Relaxed structures: P-3m1 MgCl2(0001) on Fd-3m C(111)

4 cells of MgCl2(0001) on 9 of C(111), with [2-1-10] along [10-1]; the film is strained by +4.4% and +4.4% in the plane and −2.8% along its normal. The learned potential PET-MAD placed the film on the substrate, for up to three pairs of terminations. DFT then relaxed up to 6 Å on each side of the interface, with the rest of the substrate held and the rest of the film rigid, and the same atoms of each slab alone.

The interface (126 C, 32 Cl, 9 H and 16 Mg atoms), relaxed in r2SCAN+rVV10:
183
Lattice="7.5494 0 0 -3.7747 6.5379 0 0 0 50.4" pbc="T T F"
H 1.26 0.726 6.779
H 3.776 0.726 6.779
H 6.293 0.726 6.779
H 0.002 2.905 6.779
H 2.518 2.905 6.779
H 5.035 2.905 6.779
H -1.257 5.085 6.779
H 1.26 5.085 6.779
H 3.776 5.085 6.779
C 1.259 0.726 7.879
C 3.775 0.726 7.879
C 6.292 0.726 7.879
C 0 2.905 7.879
C 2.517 2.905 7.879
C 5.033 2.905 7.879
C -1.258 5.085 7.879
C 1.259 5.085 7.879
C 3.775 5.085 7.879
C 0.001 1.452 8.363
C 2.517 1.452 8.363
C 5.034 1.452 8.363
C -1.258 3.631 8.363
C 1.259 3.631 8.363
C 3.775 3.631 8.363
C -2.516 5.811 8.363
C 0.001 5.811 8.363
C 2.517 5.811 8.363
C 0 1.452 9.905
C 2.517 1.452 9.905
C 5.033 1.452 9.905
C -1.258 3.632 9.905
C 1.258 3.632 9.905
C 3.775 3.632 9.905
C -2.516 5.811 9.905
C 0 5.811 9.905
C 2.517 5.811 9.905
C 0 0 10.417
C 2.517 0 10.417
C 5.033 0 10.417
C -1.258 2.179 10.417
C 1.259 2.179 10.417
C 3.775 2.179 10.417
C -2.516 4.358 10.417
C 0 4.358 10.417
C 2.517 4.358 10.417
C 0 0 11.955
C 2.517 0 11.955
C 5.033 0 11.955
C -1.258 2.179 11.955
C 1.258 2.179 11.955
C 3.775 2.179 11.955
C -2.517 4.359 11.955
C 0 4.359 11.955
C 2.516 4.359 11.955
C 1.258 0.726 12.469
C 3.775 0.726 12.469
C 6.291 0.726 12.469
C 0 2.906 12.469
C 2.516 2.906 12.469
C 5.033 2.906 12.469
C -1.258 5.085 12.469
C 1.258 5.085 12.469
C 3.775 5.085 12.469
C 1.258 0.726 14.01
C 3.775 0.726 14.01
C 6.291 0.726 14.01
C 0 2.906 14.01
C 2.516 2.906 14.01
C 5.033 2.906 14.01
C -1.258 5.085 14.01
C 1.258 5.085 14.01
C 3.775 5.085 14.01
C 0 1.453 14.523
C 2.517 1.453 14.523
C 5.033 1.453 14.523
C -1.258 3.632 14.523
C 1.258 3.632 14.523
C 3.775 3.632 14.523
C -2.517 5.811 14.523
C 0 5.811 14.523
C 2.517 5.811 14.523
C 0 1.453 16.064
C 2.517 1.453 16.064
C 5.033 1.453 16.064
C -1.258 3.632 16.064
C 1.258 3.632 16.064
C 3.775 3.632 16.064
C -2.517 5.811 16.064
C 0 5.811 16.064
C 2.517 5.811 16.064
C 0 0 16.578
C 2.517 0 16.578
C 5.033 0 16.578
C -1.258 2.179 16.578
C 1.258 2.179 16.578
C 3.775 2.179 16.578
C -2.517 4.359 16.578
C 0 4.359 16.578
C 2.516 4.359 16.578
C -1.258 2.18 18.132
C 1.258 2.181 18.133
C 3.774 2.181 18.119
C -2.515 4.359 18.136
C -0.002 4.358 18.131
C 2.515 4.359 18.136
C -1.257 6.536 18.133
C 1.258 6.536 18.132
C 0.001 0.001 18.154
C 1.265 0.732 18.628
C 3.775 0.726 18.598
C 6.284 0.731 18.627
C 0 2.91 18.624
C 2.514 2.906 18.604
C 5.035 2.906 18.603
C -1.253 5.082 18.626
C 1.252 5.081 18.624
C 3.775 5.079 18.633
C 1.255 0.722 20.332
C 3.774 0.721 20.262
C 6.297 0.724 20.331
C -0.001 2.903 20.281
C 2.513 2.909 20.271
C 5.038 2.907 20.268
C -1.26 5.087 20.293
C 1.262 5.085 20.29
C 3.774 5.089 20.341
C 2.519 1.453 20.53
C 5.03 1.452 20.526
C 3.776 3.628 20.543
C 0.002 1.45 20.621
C -1.262 3.631 20.581
C 1.261 3.63 20.582
C -2.518 5.812 20.63
C 0.002 5.816 20.575
C 2.518 5.814 20.627
Cl 1.875 1.234 23.384
Cl 5.621 1.233 23.381
Cl -0.025 4.483 23.351
Cl 3.746 4.467 23.396
Mg -0.026 2.313 24.672
Mg 3.747 2.312 24.721
Mg -1.913 5.577 24.662
Mg 1.86 5.577 24.666
Cl -0.026 0.132 25.984
Cl 3.748 0.118 25.995
Cl -1.902 3.406 26.001
Cl 1.849 3.406 26.004
Cl 1.864 1.238 29.053
Cl 5.638 1.238 29.053
Cl -0.024 4.506 29.053
Cl 3.751 4.506 29.053
Mg -0.024 2.327 30.359
Mg 3.751 2.327 30.359
Mg -1.911 5.596 30.359
Mg 1.864 5.596 30.359
Cl -0.024 0.148 31.666
Cl 3.75 0.148 31.666
Cl -1.911 3.417 31.666
Cl 1.863 3.417 31.666
Cl 1.864 1.238 34.734
Cl 5.638 1.238 34.734
Cl -0.024 4.506 34.734
Cl 3.751 4.506 34.734
Mg -0.024 2.327 36.039
Mg 3.751 2.327 36.039
Mg -1.911 5.596 36.039
Mg 1.864 5.596 36.039
Cl -0.024 0.148 37.346
Cl 3.75 0.148 37.346
Cl -1.911 3.417 37.346
Cl 1.863 3.417 37.346
Cl 1.856 1.232 40.422
Cl 5.631 1.232 40.422
Cl -0.031 4.502 40.422
Cl 3.744 4.502 40.422
Mg -0.034 2.321 41.728
Mg 3.741 2.321 41.728
Mg -1.921 5.59 41.728
Mg 1.854 5.59 41.728
Cl -0.03 0.144 43.045
Cl 3.745 0.144 43.045
Cl -1.917 3.413 43.045
Cl 1.857 3.413 43.045

The slab of Fd-3m C(111) alone (126 C and 9 H atoms), relaxed in r2SCAN+rVV10:
135
Lattice="7.5494 0 0 -3.7747 6.5379 0 0 0 28" pbc="T T F"
H 1.26 0.726 7.02
H 3.776 0.726 7.02
H 6.293 0.726 7.02
H 0.002 2.905 7.02
H 2.518 2.905 7.02
H 5.035 2.905 7.02
H -1.257 5.085 7.02
H 1.26 5.085 7.02
H 3.776 5.085 7.02
C 1.259 0.726 8.12
C 3.775 0.726 8.12
C 6.292 0.726 8.12
C 0 2.905 8.12
C 2.517 2.905 8.12
C 5.033 2.905 8.12
C -1.258 5.085 8.12
C 1.259 5.085 8.12
C 3.775 5.085 8.12
C 0.001 1.452 8.604
C 2.517 1.452 8.604
C 5.034 1.452 8.604
C -1.258 3.631 8.604
C 1.259 3.631 8.604
C 3.775 3.631 8.604
C -2.516 5.811 8.604
C 0.001 5.811 8.604
C 2.517 5.811 8.604
C 0 1.452 10.146
C 2.517 1.452 10.146
C 5.033 1.452 10.146
C -1.258 3.632 10.146
C 1.258 3.632 10.146
C 3.775 3.632 10.146
C -2.516 5.811 10.146
C 0 5.811 10.146
C 2.517 5.811 10.146
C 0 0 10.658
C 2.517 0 10.658
C 5.033 0 10.658
C -1.258 2.179 10.658
C 1.259 2.179 10.658
C 3.775 2.179 10.658
C -2.516 4.358 10.658
C 0 4.358 10.658
C 2.517 4.358 10.658
C 0 0 12.196
C 2.517 0 12.196
C 5.033 0 12.196
C -1.258 2.179 12.196
C 1.258 2.179 12.196
C 3.775 2.179 12.196
C -2.517 4.359 12.196
C 0 4.359 12.196
C 2.516 4.359 12.196
C 1.258 0.726 12.71
C 3.775 0.726 12.71
C 6.291 0.726 12.71
C 0 2.906 12.71
C 2.516 2.906 12.71
C 5.033 2.906 12.71
C -1.258 5.085 12.71
C 1.258 5.085 12.71
C 3.775 5.085 12.71
C 1.258 0.726 14.251
C 3.775 0.726 14.251
C 6.291 0.726 14.251
C 0 2.906 14.251
C 2.516 2.906 14.251
C 5.033 2.906 14.251
C -1.258 5.085 14.251
C 1.258 5.085 14.251
C 3.775 5.085 14.251
C 0 1.453 14.764
C 2.517 1.453 14.764
C 5.033 1.453 14.764
C -1.258 3.632 14.764
C 1.258 3.632 14.764
C 3.775 3.632 14.764
C -2.517 5.811 14.764
C 0 5.811 14.764
C 2.517 5.811 14.764
C 0 1.453 16.305
C 2.517 1.453 16.305
C 5.033 1.453 16.305
C -1.258 3.632 16.305
C 1.258 3.632 16.305
C 3.775 3.632 16.305
C -2.517 5.811 16.305
C 0 5.811 16.305
C 2.517 5.811 16.305
C 0 0 16.819
C 2.517 0 16.819
C 5.033 0 16.819
C -1.258 2.179 16.819
C 1.258 2.179 16.819
C 3.775 2.179 16.819
C -2.517 4.359 16.819
C 0 4.359 16.819
C 2.516 4.359 16.819
C 2.518 0.001 18.376
C -1.257 2.18 18.375
C 1.261 2.179 18.376
C 3.773 2.178 18.376
C -2.513 4.357 18.377
C 0 4.358 18.376
C 2.519 4.361 18.376
C -3.775 6.537 18.376
C 1.261 6.537 18.376
C 1.258 0.726 18.858
C 3.777 0.725 18.858
C 6.292 0.728 18.859
C 0.002 2.905 18.857
C 2.517 2.908 18.858
C 5.032 2.903 18.858
C -1.257 5.087 18.86
C 1.259 5.084 18.858
C 3.779 5.084 18.859
C 1.259 0.728 20.547
C 3.78 0.725 20.548
C 6.291 0.723 20.547
C 0.005 2.904 20.547
C 2.516 2.902 20.546
C 5.034 2.908 20.547
C -1.259 5.081 20.547
C 1.259 5.088 20.548
C 3.78 5.083 20.547
C 2.52 1.449 20.814
C -0.001 1.451 20.814
C 5.036 1.456 20.815
C -1.253 3.629 20.814
C 1.261 3.635 20.814
C 3.773 3.63 20.814
C -2.514 5.813 20.815
C -0.002 5.81 20.815
C 2.521 5.808 20.814

The strained slab of P-3m1 MgCl2(0001) alone (32 Cl and 16 Mg atoms), relaxed in r2SCAN+rVV10:
48
Lattice="7.5494 0 0 -3.7747 6.5379 0 0 0 33.6" pbc="T T F"
Cl 1.886 1.268 6.96
Cl 5.661 1.267 6.96
Cl 0 4.537 6.96
Cl 3.774 4.537 6.96
Mg -0.002 2.36 8.275
Mg 3.773 2.359 8.275
Mg -1.89 5.628 8.275
Mg 1.885 5.628 8.275
Cl -0.001 0.177 9.582
Cl 3.775 0.178 9.582
Cl -1.888 3.447 9.583
Cl 1.887 3.447 9.582
Cl 1.896 1.264 12.649
Cl 5.671 1.264 12.649
Cl 0.009 4.533 12.649
Cl 3.783 4.533 12.649
Mg 0.008 2.353 13.954
Mg 3.783 2.353 13.954
Mg -1.879 5.622 13.954
Mg 1.896 5.622 13.954
Cl 0.008 0.174 15.261
Cl 3.783 0.174 15.261
Cl -1.879 3.443 15.261
Cl 1.895 3.443 15.261
Cl 1.896 1.264 18.329
Cl 5.671 1.264 18.329
Cl 0.009 4.533 18.329
Cl 3.783 4.533 18.329
Mg 0.008 2.353 19.635
Mg 3.783 2.353 19.635
Mg -1.879 5.622 19.635
Mg 1.896 5.622 19.635
Cl 0.008 0.174 20.941
Cl 3.783 0.174 20.941
Cl -1.879 3.443 20.941
Cl 1.895 3.443 20.941
Cl 1.888 1.259 24.017
Cl 5.663 1.259 24.017
Cl 0.001 4.528 24.017
Cl 3.776 4.528 24.017
Mg -0.001 2.348 25.323
Mg 3.773 2.348 25.323
Mg -1.889 5.617 25.323
Mg 1.886 5.617 25.323
Cl 0.002 0.171 26.64
Cl 3.777 0.171 26.64
Cl -1.885 3.44 26.64
Cl 1.89 3.44 26.64
